Relaxed point defects in CsK3S4 (P-3m1)

Each is one defect in a periodic cell, named by the atoms that it adds and removes. Nearby atoms may have rearranged, and its site needn't be the most stable one. Unless it was free, the lattice is the bulk crystal's, which may come from another functional.

One interstitial H atom (Cs6HK18S24, charge +1), loosely relaxed in r2SCAN+rVV10:
49
Lattice="5.0849 -8.8072 0 5.0849 0 11.4318 -12.7121 -4.4036 0" pbc="T T T"
Cs -7.608 -13.161 0.042
Cs -10.111 -8.831 0.034
Cs -5.09 -8.825 0.016
Cs 0.04 -8.799 0.031
Cs -7.628 -4.405 0.015
Cs -2.559 -4.383 0.001
S 0.021 -2.938 1.95
S -2.51 -7.327 1.974
S -5.053 -2.912 2.008
S -5.062 -11.725 2.078
S -7.595 -7.348 2.062
S 2.631 -7.299 2.201
K -2.51 -10.263 3.083
K -10.138 -5.858 3.057
K 0.053 -5.88 3.118
K -5.054 -5.839 3.067
K -2.523 -1.445 3.121
K -7.562 -10.254 3.153
S -2.471 -7.299 4.102
S -0.016 -2.955 4.076
S -5.061 -2.927 4.141
S -5.048 -11.747 4.21
S -7.602 -7.331 4.194
S 2.594 -7.313 4.338
K 5.149 -8.98 5.636
K -4.899 -8.708 5.581
K 2.435 -4.273 5.642
K -0.003 -8.816 5.708
K -7.579 -4.391 5.681
K -2.542 -4.404 5.716
H 4.219 -6.385 6.388
S 5.232 -5.72 7.018
S -2.516 -10.255 7.255
S 2.573 -10.302 7.28
S -5.081 -5.9 7.293
S -0.003 -5.834 7.273
S 2.547 -1.472 7.288
K 7.685 -7.355 8.245
K 0.012 -11.761 8.329
K 2.374 -7.427 8.318
K -2.52 -7.329 8.347
K 0.005 -2.932 8.394
K 5.068 -2.829 8.377
S 5.007 -5.94 9.073
S -2.542 -10.273 9.387
S 2.543 -10.303 9.417
S -5.084 -5.891 9.428
S -0.019 -5.858 9.411
S 2.533 -1.431 9.42

One interstitial H atom (Cs6HK18S24, charge -1), loosely relaxed in r2SCAN+rVV10:
49
Lattice="5.0849 -8.8072 0 5.0849 0 11.4318 -12.7121 -4.4036 0" pbc="T T T"
Cs -10.119 -8.777 0.046
Cs -0.028 -8.88 0.068
Cs -2.655 -4.348 0.062
S -5.103 -11.704 1.949
S -2.672 -7.389 2.031
S 2.64 -7.388 1.967
S -7.582 -7.32 1.99
S -0.049 -2.829 1.976
S -5.15 -2.946 2.141
K -0.016 -5.872 2.664
K -10.189 -5.863 2.997
K -2.585 -1.465 3.128
K -2.565 -10.261 3.171
K -5.095 -5.854 3.182
K -7.649 -10.263 3.294
S -5.064 -11.793 4.078
S -7.669 -7.255 4.115
S 2.396 -7.33 4.08
S -0.028 -2.988 4.1
S -2.484 -7.278 4.151
S -5.116 -2.924 4.27
K -5.091 -8.788 5.598
K 5.046 -8.826 5.582
K 2.476 -4.384 5.612
K -0.023 -8.754 5.729
K -2.521 -4.403 5.714
K -7.685 -4.42 5.764
S 5.07 -5.871 6.745
S -2.626 -10.282 7.225
S 2.528 -10.216 7.239
S -5.135 -5.903 7.244
S 2.534 -1.445 7.248
S 0.014 -5.871 7.265
K -0.032 -11.737 8.232
H 5.066 -5.869 8.178
K -2.569 -7.342 8.29
K -0.012 -2.912 8.298
K 2.717 -7.211 8.408
K 7.399 -7.237 8.401
K 5.048 -3.154 8.407
S -2.584 -10.279 9.354
S 2.505 -10.269 9.371
S -5.101 -5.861 9.375
S -0.028 -5.859 9.395
S 2.521 -1.453 9.38
S 5.05 -5.869 10.122
Cs -2.567 -13.19 11.347
Cs -0.032 -8.804 11.381
Cs -2.546 -4.379 11.422

One interstitial H atom (Cs6HK18S24, atomic moments summing to 0.6 μB), loosely relaxed in r2SCAN+rVV10:
49
Lattice="5.0849 -8.8072 0 5.0849 0 11.4318 -12.7121 -4.4036 0" pbc="T T T"
Cs -7.603 -4.391 0.003
Cs 0.046 -8.85 0.083
Cs -10.086 -8.79 0.058
Cs -2.584 -4.369 0.055
S -5.05 -11.722 1.999
S -7.572 -7.313 2.009
S -2.535 -7.343 2.042
S -0.003 -2.911 2
S 2.622 -7.317 2.106
S -5.06 -2.922 2.078
K -10.149 -5.862 3.019
K 0.022 -5.871 3.043
K -2.506 -10.271 3.123
K -5.05 -5.842 3.121
K -2.531 -1.448 3.145
K -7.556 -10.235 3.185
S -5.027 -11.777 4.129
S -7.618 -7.273 4.136
S -0.001 -2.953 4.127
S -2.496 -7.322 4.173
S 2.556 -7.317 4.23
S -5.055 -2.918 4.21
K -5.033 -8.778 5.612
K 5.165 -8.94 5.658
K -7.611 -4.4 5.741
K -2.521 -4.405 5.742
K 2.47 -4.272 5.66
K 0.018 -8.791 5.768
H 4.199 -6.386 5.799
S 5.042 -5.895 6.786
S -2.567 -10.27 7.25
S 2.58 -10.243 7.282
S -5.093 -5.902 7.268
S 0.048 -5.858 7.281
S 2.577 -1.451 7.28
K 0.007 -11.745 8.295
K -2.529 -7.335 8.323
K 7.537 -7.292 8.296
K 5.084 -3.043 8.321
K 2.634 -7.289 8.395
K 0.026 -2.925 8.38
S -2.555 -10.282 9.382
S 2.556 -10.268 9.415
S -5.09 -5.882 9.401
S 0.015 -5.869 9.413
S 2.578 -1.445 9.41
S 5.121 -5.864 9.773
Cs -2.532 -13.177 11.417
Cs 0.011 -8.806 11.421
